Relaxed structures from a DFT study of one HF molecule in phosphosilicate glass with one P to eight Si (modelled as Si32P4O74)

They can include metastable forms, forms that only their symmetry keeps from distorting, and reference structures, such as a clean host or a free molecule. Many lattices were held, and may come from another functional. Learned potentials proposed many of the starting structures, and made any amorphous part.

A cell of the film with one added HF (1 F, 1 H, 74 O, 4 P and 32 Si atoms), relaxed in r2SCAN+rVV10:
112
Lattice="12.1253 0.0608 -0.2685 0.059 11.2453 0.1404 -0.2671 0.1407 11.6367" pbc="T T T"
O 2.47 4.056 -0.002
O 11.268 3.596 0.052
Si 11.027 7.191 0.056
O 3.152 10.573 0.212
Si 6.428 7.982 0.317
Si 9.073 9.646 0.307
O 5.032 8.786 0.361
O 7.153 2.128 0.537
O 5.543 0.091 0.6
O 7.647 8.981 0.674
Si 3.501 3.128 0.81
Si 4.501 10.177 0.983
O 0.903 0.155 1.3
O 6.303 6.751 1.349
O 11.026 6.718 1.619
O 9.629 10.397 1.603
O 2.706 2.023 1.663
O 4.297 4.073 1.851
F 2.058 8.66 1.86
Si 7.598 2.356 2.09
H 1.93 7.716 2.088
O 8.495 3.702 2.311
Si 1.547 1.164 2.383
O 1.692 6.331 2.535
O 4.402 10.042 2.581
O 8.492 1.17 2.699
O 6.225 2.601 2.949
Si 5.977 6.747 2.934
O 0.352 2.072 2.969
P 10.563 6.939 3.084
Si 9.154 10.921 3.052
Si 5.208 3.845 3.154
O 4.576 7.494 3.324
O 6.006 5.222 3.437
O 9.514 5.847 3.38
O 10.138 8.275 3.44
O 2.261 0.411 3.604
Si 9.222 4.255 3.638
O 7.177 7.541 3.654
O 7.917 10.101 3.663
P 1.164 5.876 3.815
Si 4.387 9.039 3.843
O 10.66 3.59 3.894
O 1.071 4.351 3.944
O 11.851 6.478 3.92
O 10.418 10.913 4.047
Si 0.062 3.067 4.178
O 4.266 3.587 4.444
Si 7.228 8.927 4.49
O 3.047 9.306 4.708
O 5.682 9.352 4.786
O 8.306 4.052 4.949
O 2.038 6.375 5.022
Si 2.242 10.684 5.019
O 0.701 10.367 5.35
Si 11.249 10.602 5.388
O 0.443 2.416 5.597
O 8.037 8.62 5.839
Si 4.48 3.853 6.021
O 2.904 0.192 6.114
O 10.897 0.66 6.166
O 6.019 4.206 6.332
O 10.841 9.317 6.286
Si 7.617 4.474 6.357
O 3.603 5.168 6.495
P 2.166 5.779 6.509
Si 11.735 1.952 6.615
O 7.963 6.029 6.6
O 3.91 2.58 6.793
O 1.062 4.904 6.866
Si 8.034 7.573 7.059
Si 3.759 1.02 7.185
O 10.703 3.067 7.153
O 2.307 7.082 7.347
O 5.23 0.408 7.389
O 8.186 3.56 7.571
Si 10.512 9.013 7.839
O 6.727 7.898 7.916
O 9.373 7.864 7.913
O 0.579 1.428 8.069
Si 9.551 3.077 8.281
O 7.659 11.226 8.373
O 3.046 0.95 8.639
O 10.103 10.379 8.59
O 11.775 8.454 8.67
O 4.358 7.599 8.81
Si 2.828 7.218 8.916
Si 6.125 11.3 8.861
O 9.436 1.654 9.031
Si 1.734 1.746 9.136
Si 5.782 8.247 9.142
O 2.009 3.328 9.166
Si 9.016 11.355 9.236
O 9.948 4.194 9.392
O 5.662 9.843 9.399
O 2.574 5.803 9.615
O 2.068 8.361 9.737
O 5.933 1.188 9.881
O 0.122 4.937 10.125
Si 1.716 4.558 10.15
Si 0.563 8.63 10.246
O 6.382 7.54 10.467
O 1.316 1.287 10.613
P 10.879 4.638 10.553
O 8.7 10.87 10.748
O 0.469 10.117 10.841
O 10.231 6.038 10.864
Si 5.605 1.577 11.422
O 0.115 7.602 11.427
O 4.313 2.568 11.451
O 9.791 8.582 11.469
Si 1.361 11.185 11.653

A cell of the film with one added HF (1 F, 1 H, 74 O, 4 P and 32 Si atoms), relaxed in r2SCAN+rVV10:
112
Lattice="12.1253 0.0608 -0.2685 0.059 11.2453 0.1404 -0.2671 0.1407 11.6367" pbc="T T T"
O 2.422 4.003 0.044
O 11.161 3.582 0.078
Si 11.026 7.198 0.077
O 3.084 10.443 0.125
O 5.132 8.865 0.245
Si 6.49 8.013 0.312
Si 9.116 9.677 0.32
O 7.155 2.06 0.541
O 5.398 0.146 0.71
F 3.181 6.95 0.665
O 7.694 9.018 0.709
Si 3.514 3.107 0.808
Si 4.441 10.137 0.927
O 0.934 0.112 1.299
H 2.61 6.729 1.405
O 6.303 6.815 1.368
O 2.78 1.935 1.636
O 11.021 6.741 1.644
O 9.69 10.418 1.615
O 4.288 4.052 1.862
Si 7.612 2.337 2.082
O 8.495 3.697 2.267
Si 1.585 1.139 2.37
O 4.163 9.863 2.483
O 1.647 6.492 2.6
O 8.526 1.177 2.713
O 0.425 2.11 2.921
O 6.239 2.585 2.94
Si 5.981 6.746 2.948
Si 5.228 3.834 3.145
P 10.546 6.944 3.107
Si 9.199 10.931 3.063
O 6.044 5.206 3.402
O 9.488 5.85 3.368
O 4.568 7.434 3.407
O 10.119 8.277 3.473
O 2.244 0.383 3.619
Si 9.233 4.246 3.59
O 7.165 7.553 3.684
O 7.964 10.106 3.669
O 10.688 3.605 3.807
P 1.153 5.934 3.845
Si 4.333 8.997 3.83
O 1.094 4.396 3.922
O 11.816 6.469 3.959
Si 0.094 3.098 4.128
O 10.467 10.926 4.052
O 4.297 3.582 4.444
Si 7.205 8.964 4.474
O 3.026 9.291 4.739
O 5.658 9.449 4.661
O 8.336 4.001 4.908
O 2.015 6.407 5.069
Si 2.248 10.686 5.059
O 0.715 10.386 5.434
Si 11.253 10.626 5.423
O 0.433 2.437 5.554
O 7.921 8.673 5.879
Si 4.518 3.871 6.016
O 2.946 0.216 6.115
O 10.883 0.698 6.175
O 6.057 4.242 6.304
Si 7.661 4.476 6.306
O 10.809 9.339 6.301
O 3.637 5.184 6.474
P 2.195 5.781 6.538
O 8.056 6.03 6.492
Si 11.749 1.986 6.594
O 3.961 2.602 6.807
O 1.11 4.885 6.899
Si 7.994 7.552 7.032
Si 3.793 1.043 7.195
O 10.746 3.109 7.171
O 5.256 0.417 7.401
O 2.357 7.07 7.389
O 8.212 3.571 7.536
O 6.652 7.682 7.89
O 9.296 7.911 7.916
Si 10.471 9.021 7.851
O 0.621 1.438 8.015
Si 9.568 3.104 8.274
O 7.685 11.257 8.389
O 3.07 0.975 8.645
O 10.12 10.4 8.606
O 11.708 8.407 8.683
Si 6.147 11.257 8.859
O 9.465 1.682 9.027
Si 2.814 7.203 8.983
O 4.358 7.528 8.973
Si 1.738 1.751 9.122
O 1.987 3.331 9.199
Si 5.812 8.156 9.156
O 5.724 9.764 9.299
Si 9.042 11.386 9.25
O 9.906 4.228 9.396
O 2.499 5.797 9.661
O 2.02 8.392 9.697
O 5.904 1.071 9.939
Si 1.675 4.543 10.201
O 0.08 4.905 10.184
Si 0.522 8.613 10.235
O 6.509 7.545 10.483
O 1.293 1.26 10.584
P 10.821 4.636 10.585
O 0.385 10.103 10.832
O 8.736 10.907 10.767
O 10.205 6.049 10.897
O 4.336 2.607 11.417
O 0.116 7.598 11.445
Si 5.575 1.549 11.45
O 9.816 8.605 11.473
Si 1.321 11.158 11.612

A cell of the film with one added HF (1 F, 1 H, 74 O, 4 P and 32 Si atoms), relaxed in r2SCAN+rVV10:
112
Lattice="12.1253 0.0608 -0.2685 0.059 11.2453 0.1404 -0.2671 0.1407 11.6367" pbc="T T T"
O 2.461 4.026 0.011
O 11.249 3.596 0.077
Si 11.042 7.198 0.078
O 3.096 10.442 0.162
Si 6.474 7.979 0.302
O 5.065 8.767 0.328
Si 9.096 9.655 0.315
O 5.474 0.088 0.605
O 7.146 2.098 0.567
O 7.666 8.998 0.692
Si 3.51 3.112 0.816
Si 4.472 10.135 0.933
O 0.937 0.123 1.307
O 6.328 6.743 1.325
O 11.036 6.736 1.636
O 9.665 10.41 1.603
O 2.742 1.981 1.666
O 4.314 4.056 1.847
Si 7.612 2.359 2.111
O 8.494 3.715 2.323
Si 1.567 1.149 2.395
O 1.735 6.401 2.526
O 4.246 9.954 2.513
O 8.528 1.185 2.709
Si 5.999 6.737 2.912
O 0.385 2.079 2.967
O 6.237 2.591 2.973
P 10.589 6.952 3.109
Si 9.184 10.931 3.051
Si 5.223 3.842 3.154
O 4.59 7.463 3.316
O 6.033 5.215 3.419
O 9.534 5.861 3.385
O 10.159 8.288 3.461
O 2.249 0.388 3.632
Si 9.235 4.274 3.647
O 7.187 7.554 3.624
O 7.934 10.115 3.636
P 1.199 5.907 3.772
Si 4.365 9.005 3.814
O 10.668 3.585 3.877
O 1.084 4.372 3.943
O 11.883 6.493 3.92
O 10.443 10.914 4.051
Si 0.078 3.088 4.168
O 4.266 3.606 4.437
Si 7.227 8.945 4.45
O 3.036 9.27 4.699
O 5.675 9.394 4.697
O 8.309 4.079 4.951
O 2.061 6.379 5.026
Si 2.241 10.649 5.042
O 0.705 10.327 5.383
Si 11.249 10.584 5.402
O 0.445 2.441 5.598
O 7.999 8.648 5.819
Si 4.481 3.835 6.018
O 2.921 0.138 6.138
O 10.914 0.655 6.166
O 6.016 4.185 6.335
O 10.804 9.312 6.298
Si 7.615 4.501 6.355
O 3.566 5.118 6.524
P 2.176 5.809 6.499
F 10.719 5.785 6.513
Si 11.756 1.94 6.616
H 11.631 5.481 6.597
O 7.864 6.069 6.6
O 3.9 2.549 6.76
O 1.029 4.977 6.882
Si 7.965 7.61 7.047
Si 3.775 0.998 7.186
O 10.744 3.042 7.205
O 5.255 0.412 7.391
O 2.347 7.092 7.352
O 8.208 3.593 7.56
Si 10.457 9.017 7.849
O 6.623 7.949 7.855
O 0.631 1.403 8.043
O 9.254 7.945 7.957
Si 9.554 3.095 8.289
O 7.663 11.192 8.39
O 10.128 10.412 8.595
O 3.082 0.956 8.653
O 11.703 8.416 8.682
Si 2.806 7.225 8.944
O 4.341 7.584 8.917
Si 6.132 11.295 8.873
O 9.4 1.673 9.039
Si 1.759 1.745 9.129
O 2.006 3.333 9.165
Si 5.769 8.263 9.152
Si 9.021 11.365 9.245
O 9.928 4.2 9.419
O 5.626 9.856 9.417
O 2.527 5.814 9.64
O 2.016 8.388 9.702
O 5.951 1.179 9.9
O 0.108 4.913 10.14
Si 1.701 4.548 10.171
Si 0.513 8.637 10.229
O 6.46 7.571 10.443
O 1.339 1.285 10.609
P 10.864 4.637 10.576
O 0.41 10.133 10.818
O 8.716 10.88 10.76
O 10.244 6.047 10.885
Si 5.601 1.567 11.434
O 4.318 2.569 11.44
O 0.127 7.63 11.447
O 9.804 8.588 11.474
Si 1.34 11.174 11.626

A cell of the film with one added HF (1 F, 1 H, 74 O, 4 P and 32 Si atoms), relaxed in r2SCAN+rVV10:
112
Lattice="12.1253 0.0608 -0.2685 0.059 11.2453 0.1404 -0.2671 0.1407 11.6367" pbc="T T T"
O 11.398 3.684 0.002
O 2.469 4.041 0.029
Si 11.021 7.244 0.095
O 3.063 10.463 0.15
Si 6.405 7.967 0.314
O 5.006 8.773 0.298
Si 9.041 9.67 0.299
H 10.582 2.508 0.381
F 10.027 1.735 0.589
O 7.135 2.044 0.551
O 7.604 9.001 0.627
O 5.422 0.082 0.658
Si 3.509 3.107 0.827
Si 4.418 10.125 0.943
O 0.896 0.128 1.275
O 6.284 6.787 1.399
O 2.733 1.955 1.638
O 10.972 6.743 1.641
O 9.594 10.355 1.627
O 4.285 4.042 1.886
Si 7.622 2.314 2.083
O 8.502 3.679 2.281
Si 1.542 1.142 2.362
O 4.178 9.898 2.513
O 1.66 6.493 2.564
O 8.463 1.145 2.779
O 0.376 2.108 2.904
O 6.244 2.583 2.938
Si 5.968 6.734 2.983
P 10.536 6.928 3.125
Si 9.161 10.91 3.074
Si 5.229 3.817 3.167
O 6.026 5.197 3.442
O 9.471 5.836 3.38
O 4.555 7.442 3.4
O 10.115 8.257 3.513
O 2.203 0.376 3.602
Si 9.222 4.232 3.612
O 7.15 7.534 3.725
O 7.941 10.078 3.702
O 10.682 3.605 3.833
P 1.162 5.926 3.796
Si 4.322 8.998 3.846
O 1.098 4.38 3.894
O 11.81 6.432 3.943
O 10.449 10.911 4.044
Si 0.09 3.1 4.122
O 4.309 3.55 4.473
Si 7.185 8.947 4.513
O 3.008 9.293 4.741
O 5.636 9.425 4.705
O 8.326 3.976 4.931
Si 2.227 10.687 5.048
O 2.006 6.373 5.057
O 0.7 10.372 5.432
Si 11.238 10.619 5.413
O 0.449 2.417 5.534
O 7.906 8.671 5.919
Si 4.525 3.856 6.041
O 2.928 0.231 6.095
O 10.894 0.692 6.174
O 6.059 4.252 6.34
Si 7.665 4.472 6.328
O 10.79 9.342 6.302
O 3.617 5.157 6.491
P 2.165 5.744 6.515
O 8.081 6.024 6.488
Si 11.751 1.991 6.573
O 4.009 2.573 6.841
O 1.091 4.837 6.885
Si 8.015 7.534 7.05
O 10.726 3.114 7.11
Si 3.789 1.012 7.198
O 5.221 0.322 7.42
O 2.287 7.035 7.379
O 8.224 3.6 7.584
O 6.692 7.632 7.937
O 9.317 7.896 7.93
Si 10.466 9.032 7.854
O 0.604 1.497 8.033
Si 9.602 3.112 8.263
O 7.699 11.37 8.366
O 3.044 0.955 8.637
O 10.1 10.405 8.61
O 11.712 8.425 8.68
O 4.322 7.712 8.809
Si 2.824 7.232 8.929
Si 6.174 11.271 8.868
O 9.522 1.704 9.044
Si 8.987 0.174 9.116
Si 1.747 1.781 9.117
Si 5.814 8.165 9.147
O 2.052 3.357 9.182
O 10.035 4.24 9.365
O 5.876 9.764 9.374
O 2.682 5.819 9.673
O 2.01 8.351 9.73
O 5.883 1.103 9.921
O 0.204 5.039 10.107
Si 1.789 4.586 10.172
Si 0.513 8.65 10.233
P 10.96 4.732 10.496
O 6.343 7.445 10.496
O 1.308 1.318 10.592
O 8.684 10.899 10.746
O 0.403 10.164 10.764
O 10.283 6.087 10.854
O 4.318 2.575 11.447
Si 5.571 1.533 11.45
O 0.107 7.693 11.488
O 9.756 8.6 11.46
Si 1.312 11.2 11.598

A cell of the film with one added HF (1 F, 1 H, 74 O, 4 P and 32 Si atoms), relaxed in r2SCAN+rVV10:
112
Lattice="12.1253 0.0608 -0.2685 0.059 11.2453 0.1404 -0.2671 0.1407 11.6367" pbc="T T T"
O 2.467 4.048 0.007
Si 11.017 7.247 0.092
Si 9.104 9.649 0.242
O 3.077 10.465 0.195
Si 6.448 8.002 0.308
O 5.045 8.799 0.293
O 7.144 2.086 0.523
O 7.642 9.054 0.591
O 5.443 0.107 0.673
Si 3.503 3.111 0.812
H 11.425 3.895 0.987
Si 4.449 10.138 0.96
O 0.89 0.151 1.292
O 6.343 6.837 1.409
O 2.702 1.992 1.644
O 9.721 10.227 1.604
O 10.957 7.097 1.693
F 11.508 4.468 1.835
O 4.326 4.015 1.862
Si 7.65 2.294 2.063
O 8.606 3.597 2.277
Si 1.541 1.156 2.389
O 1.708 6.398 2.542
O 4.228 9.898 2.528
O 8.54 1.066 2.584
O 6.296 2.568 2.943
O 0.365 2.08 2.977
Si 6.005 6.739 2.986
Si 9.217 10.837 3.018
Si 5.266 3.805 3.148
P 10.544 6.965 3.18
O 9.538 5.796 3.273
O 6.056 5.191 3.393
O 4.593 7.445 3.41
O 2.252 0.372 3.59
Si 9.287 4.215 3.608
O 7.966 10.058 3.648
P 1.188 5.895 3.793
O 7.184 7.507 3.768
O 10.061 8.193 3.779
O 11.845 6.431 3.913
Si 4.363 9.001 3.861
O 1.152 4.365 4.03
O 10.481 10.889 4.011
O 10.668 3.533 4.074
Si 0.1 3.11 4.182
O 4.35 3.55 4.457
Si 7.23 8.943 4.513
O 5.684 9.43 4.707
O 3.051 9.305 4.756
O 8.278 4.055 4.865
O 2.013 6.425 5.047
Si 2.263 10.7 5.049
O 0.73 10.393 5.422
Si 11.264 10.631 5.393
O 0.535 2.407 5.58
O 7.94 8.717 5.93
Si 4.536 3.891 6.024
O 2.961 0.255 6.09
O 10.894 0.718 6.123
O 6.056 4.339 6.325
Si 7.665 4.527 6.284
O 10.818 9.375 6.309
O 3.601 5.171 6.462
P 2.167 5.801 6.503
O 8.128 6.061 6.5
Si 11.782 1.979 6.576
O 4.05 2.602 6.835
O 1.077 4.932 6.917
O 10.775 3.116 7.124
Si 8.045 7.573 7.057
Si 3.818 1.043 7.191
O 5.25 0.348 7.416
O 2.342 7.094 7.36
O 8.226 3.594 7.494
O 6.705 7.653 7.925
Si 10.49 9.084 7.858
O 9.328 7.961 7.956
O 0.588 1.424 8.057
Si 9.596 3.153 8.211
O 7.723 11.359 8.391
O 3.067 0.984 8.627
O 10.147 10.471 8.608
O 11.742 8.468 8.665
Si 2.835 7.241 8.928
O 4.349 7.676 8.857
Si 6.188 11.274 8.866
O 9.499 1.774 9.047
Si 9.02 0.223 9.117
Si 1.743 1.76 9.116
O 1.994 3.346 9.164
Si 5.836 8.167 9.15
O 9.973 4.374 9.251
O 5.872 9.77 9.364
O 2.637 5.817 9.639
O 2.033 8.364 9.74
O 5.899 1.104 9.922
O 0.168 5.03 10.118
Si 1.76 4.582 10.151
Si 0.529 8.65 10.233
P 10.911 4.679 10.433
O 6.395 7.467 10.498
O 1.341 1.296 10.6
O 0.416 10.144 10.818
O 8.781 10.978 10.778
O 10.293 5.969 11.043
O 9.737 8.561 11.291
Si 5.574 1.548 11.442
O 4.302 2.563 11.428
O 11.01 3.548 11.385
O 0.098 7.648 11.441
Si 1.327 11.196 11.629

A cell of the film with one added HF (1 F, 1 H, 74 O, 4 P and 32 Si atoms), relaxed in r2SCAN+rVV10:
112
Lattice="12.1253 0.0608 -0.2685 0.059 11.2453 0.1404 -0.2671 0.1407 11.6367" pbc="T T T"
Si 10.955 7.162 0.061
O 2.355 3.959 0.153
O 3.021 10.397 0.163
Si 6.476 8.036 0.331
O 5.052 8.796 0.284
Si 9.117 9.645 0.259
O 7.112 2.044 0.507
O 5.355 0.112 0.669
O 7.636 9.114 0.65
Si 3.531 3.044 0.823
Si 4.395 10.113 0.941
H 1.115 4.523 1.196
O 0.879 0.156 1.293
O 6.356 6.859 1.418
F 0.263 4.783 1.532
O 9.753 10.229 1.612
O 2.83 1.86 1.65
O 11.017 7.122 1.679
O 4.34 3.997 1.835
Si 7.644 2.284 2.032
O 8.552 3.624 2.216
Si 1.576 1.136 2.376
O 4.147 9.866 2.504
O 8.556 1.08 2.57
O 1.795 6.63 2.738
O 0.503 2.209 2.9
O 6.3 2.558 2.937
Si 6.015 6.748 2.993
Si 9.241 10.853 3.016
Si 5.277 3.8 3.132
O 9.508 5.842 3.149
P 10.531 7.005 3.138
O 6.064 5.189 3.375
O 4.6 7.438 3.428
Si 9.276 4.263 3.506
O 2.182 0.335 3.615
O 10.039 8.226 3.742
O 7.997 10.083 3.677
O 10.738 3.66 3.789
O 7.186 7.525 3.778
Si 4.34 8.997 3.849
P 1.187 6.012 3.894
O 11.794 6.44 3.922
O 1.185 4.462 4.025
O 10.512 10.927 4.005
Si 0.154 3.178 4.123
O 4.33 3.547 4.418
Si 7.219 8.971 4.51
O 5.672 9.474 4.649
O 8.36 4.088 4.827
O 3.051 9.293 4.782
Si 2.242 10.674 5.078
O 1.893 6.487 5.227
Si 11.254 10.638 5.406
O 0.457 2.458 5.531
O 0.721 10.35 5.483
Si 4.537 3.893 5.982
O 7.866 8.737 5.957
O 2.944 0.267 6.089
O 10.902 0.727 6.137
O 6.065 4.345 6.225
Si 7.675 4.541 6.227
O 10.74 9.385 6.288
O 3.613 5.179 6.427
O 8.111 6.079 6.471
Si 11.754 2.022 6.561
P 2.168 5.755 6.607
O 4.049 2.616 6.812
O 1.137 4.817 7.021
O 10.728 3.133 7.115
Si 7.987 7.577 7.065
Si 3.815 1.058 7.178
O 5.249 0.366 7.389
O 8.183 3.582 7.431
O 2.356 7.003 7.514
Si 10.448 9.085 7.845
O 6.631 7.599 7.924
O 0.617 1.505 8.007
O 9.267 7.982 7.967
Si 9.534 3.161 8.199
O 7.688 11.227 8.415
O 3.073 1.001 8.62
O 11.731 8.471 8.609
O 10.148 10.473 8.61
Si 6.141 11.213 8.847
O 9.411 1.755 8.986
Si 8.991 0.197 9.115
Si 1.74 1.756 9.118
Si 2.792 7.173 9.089
O 4.343 7.469 9.08
O 9.852 4.381 9.242
Si 5.804 8.107 9.185
O 2.019 3.33 9.285
O 5.716 9.72 9.296
O 2.006 8.386 9.777
O 5.877 1.037 9.913
O 2.437 5.816 9.862
Si 0.47 8.612 10.219
Si 1.615 4.512 10.278
O 0.017 4.808 10.295
O 6.505 7.527 10.523
O 1.286 1.216 10.56
P 10.695 4.508 10.556
O 8.797 10.966 10.788
O 0.321 10.073 10.88
O 10.152 5.876 11.122
O 0.018 7.529 11.342
O 9.691 8.515 11.308
Si 5.546 1.518 11.417
O 4.297 2.576 11.368
O 10.614 3.342 11.416
Si 1.27 11.142 11.624

A cell of the film with one added HF (1 F, 1 H, 74 O, 4 P and 32 Si atoms), relaxed in r2SCAN+rVV10:
112
Lattice="12.0731 -0.0934 -0.0073 -0.094 11.4388 0.0469 -0.0072 0.0464 11.8446" pbc="T T T"
O 0.362 0.693 0.126
O 3.019 1.062 0.1
Si 4.107 5.95 0.179
O 5.558 1.679 0.287
O 9.868 11.111 0.349
O 1.334 3.101 0.35
Si 8.548 10.205 0.418
Si 7.128 1.407 0.453
O 7.618 4.836 0.469
O 7.284 11.224 0.549
Si 1.595 1.53 0.667
Si 1.456 4.638 0.742
O 4.033 9.88 0.743
O 9.974 2.76 0.789
P 6.97 6.099 0.784
O 3.011 5.036 0.929
O 5.441 6.005 1.131
F 11.701 9.127 1.086
H 0.044 8.516 1.612
O 8.587 9.266 1.741
O 7.627 2.167 1.808
O 7.608 6.813 2.037
O 6.037 8.825 2.063
Si 9.137 2.637 2.18
O 0.703 4.843 2.193
Si 4.654 9.613 2.187
O 1.582 1.278 2.255
O 0.725 7.394 2.402
Si 7.503 8.38 2.532
O 9.362 4.021 3.018
O 4.896 11.034 2.953
P 0.55 6.111 3.083
O 3.659 8.7 3.104
O 9.648 1.476 3.175
Si 1.104 0.363 3.472
O 1.78 10.4 3.582
O 11.523 11.325 3.582
O 11.215 5.847 3.724
O 7.704 8.537 4.13
Si 10.254 0.415 4.206
Si 10.281 4.582 4.217
O 1.622 5.874 4.2
Si 2.792 9.394 4.293
O 9.137 10.659 4.577
Si 5.039 11.155 4.565
O 1.524 1.285 4.729
O 11.318 3.473 4.797
O 4.808 1.262 4.946
O 6.524 10.753 5.008
Si 7.865 9.842 5.111
O 2 8.299 5.185
O 3.871 10.218 5.211
O 9.36 5.088 5.449
Si 2.367 6.736 5.373
O 3.996 6.657 5.353
O 10.593 1.109 5.638
Si 11.193 2.525 6.124
O 5.096 3.361 6.164
Si 1.685 1.409 6.301
P 4.671 1.877 6.38
O 6.081 5.694 6.628
Si 4.986 6.871 6.637
O 3.144 2.009 6.655
O 5.799 8.245 6.705
O 8.034 9.437 6.679
O 7.635 3.619 6.845
O 1.837 6.085 6.758
O 0.55 2.402 6.856
Si 9.063 4.37 6.882
O 1.457 11.322 6.938
Si 6.157 4.167 7.124
O 10.201 3.254 7.161
O 5.416 1.191 7.428
Si 6.862 8.965 7.708
O 4.032 6.842 7.953
O 9.07 5.439 8.08
O 3.467 10.529 8.09
Si 2.669 5.983 8.154
O 6.097 10.182 8.439
P 1.982 10.929 8.362
O 3.13 4.476 8.521
O 5.739 4.063 8.674
O 1.222 9.601 8.691
O 7.417 7.992 8.886
Si 4.703 10.464 9.181
O 1.913 0.558 9.304
O 11.38 5.598 9.321
O 1.815 6.581 9.359
Si 4.37 4.147 9.535
Si 9.784 5.429 9.535
O 4.828 0.285 10.11
O 4.322 9.169 10.096
Si 0.432 6.463 10.176
Si 0.581 9.428 10.232
O 4.038 2.787 10.27
O 9.557 4.023 10.27
O 9.221 6.728 10.327
O 11.482 10.432 10.269
O 10.516 1.538 10.386
Si 8.035 7.823 10.376
O 11.998 7.878 10.385
O 4.512 5.358 10.604
O 8.441 9.278 10.953
Si 4.335 1.447 11.103
O 7.994 2.038 11.055
Si 9.506 2.631 11.066
Si 11.125 0.233 11.154
O 1.884 9.51 11.191
Si 3.402 9.009 11.414
O 0.709 5.653 11.542
O 6.944 7.217 11.461
O 3.467 7.459 11.855

A cell of the film with one added HF (1 F, 1 H, 74 O, 4 P and 32 Si atoms), relaxed in r2SCAN+rVV10:
112
Lattice="12.0731 -0.0934 -0.0073 -0.094 11.4388 0.0469 -0.0072 0.0464 11.8446" pbc="T T T"
O 3.024 1.076 0.093
O 0.383 0.648 0.15
Si 4.089 5.937 0.174
O 5.567 1.671 0.28
O 1.304 3.093 0.328
Si 8.551 10.185 0.41
O 9.922 11.021 0.358
Si 7.138 1.414 0.461
O 7.599 4.828 0.464
O 7.318 11.235 0.552
Si 1.599 1.535 0.666
Si 1.43 4.63 0.744
O 4.032 9.874 0.734
O 9.977 2.73 0.831
P 6.95 6.088 0.788
O 2.994 5.012 0.907
O 5.42 5.991 1.13
O 8.591 9.233 1.723
O 7.619 2.169 1.825
O 7.587 6.797 2.044
O 6.041 8.823 2.05
Si 9.128 2.628 2.22
O 0.694 4.825 2.196
Si 4.655 9.606 2.178
O 1.6 1.309 2.258
O 0.715 7.393 2.358
Si 7.5 8.367 2.532
O 4.906 11.032 2.935
O 9.351 4.016 3.045
P 0.542 6.13 3.057
O 3.659 8.702 3.098
O 9.616 1.468 3.226
Si 1.118 0.389 3.471
O 1.788 10.423 3.564
O 11.534 11.356 3.561
O 11.207 5.846 3.715
O 7.706 8.543 4.123
Si 10.268 0.409 4.234
Si 10.29 4.588 4.228
O 1.601 5.872 4.202
Si 2.781 9.399 4.277
Si 5.047 11.141 4.545
O 9.168 10.637 4.599
O 1.558 1.3 4.732
O 11.319 3.469 4.806
O 4.825 1.261 4.92
O 6.524 10.735 5.004
Si 7.879 9.839 5.123
O 1.982 8.316 5.175
O 3.865 10.228 5.194
Si 2.332 6.746 5.362
O 3.964 6.672 5.351
O 9.378 5.093 5.47
O 10.671 1.085 5.654
Si 11.208 2.523 6.135
O 5.084 3.385 6.124
Si 1.702 1.42 6.304
P 4.697 1.896 6.335
O 6.064 5.728 6.597
Si 4.952 6.892 6.63
O 3.187 1.963 6.684
O 5.746 8.274 6.717
O 8.028 9.368 6.672
O 7.613 3.644 6.817
O 1.81 6.108 6.761
O 0.584 2.431 6.858
Si 9.062 4.354 6.886
O 1.458 11.332 6.938
F 8.028 0.764 7.064
Si 6.144 4.206 7.09
H 7.1 0.934 7.243
O 10.199 3.237 7.166
O 5.505 1.233 7.369
Si 6.848 8.955 7.706
O 4.015 6.831 7.956
O 9.047 5.399 8.107
O 3.488 10.553 8.071
Si 2.64 5.992 8.153
P 1.997 10.931 8.35
O 6.099 10.186 8.445
O 3.089 4.48 8.528
O 5.704 4.082 8.632
O 1.256 9.586 8.668
O 7.377 7.973 8.89
Si 4.701 10.45 9.188
O 1.92 0.539 9.313
O 11.367 5.63 9.31
O 1.798 6.604 9.363
Si 4.35 4.156 9.518
Si 9.779 5.424 9.55
O 4.831 0.283 10.101
O 4.289 9.161 10.088
O 4.056 2.782 10.246
Si 0.418 6.472 10.185
Si 0.601 9.425 10.194
O 9.602 4.028 10.318
O 9.2 6.724 10.331
O 11.507 10.431 10.254
O 10.526 1.529 10.426
Si 8.008 7.811 10.374
O 11.992 7.894 10.412
O 4.505 5.358 10.595
O 8.417 9.271 10.939
Si 4.343 1.45 11.095
O 8.007 2.052 11.069
Si 9.523 2.632 11.102
Si 11.145 0.218 11.159
O 1.865 9.51 11.202
Si 3.384 8.997 11.42
O 0.688 5.639 11.533
O 6.925 7.212 11.469
O 3.454 7.449 11.852
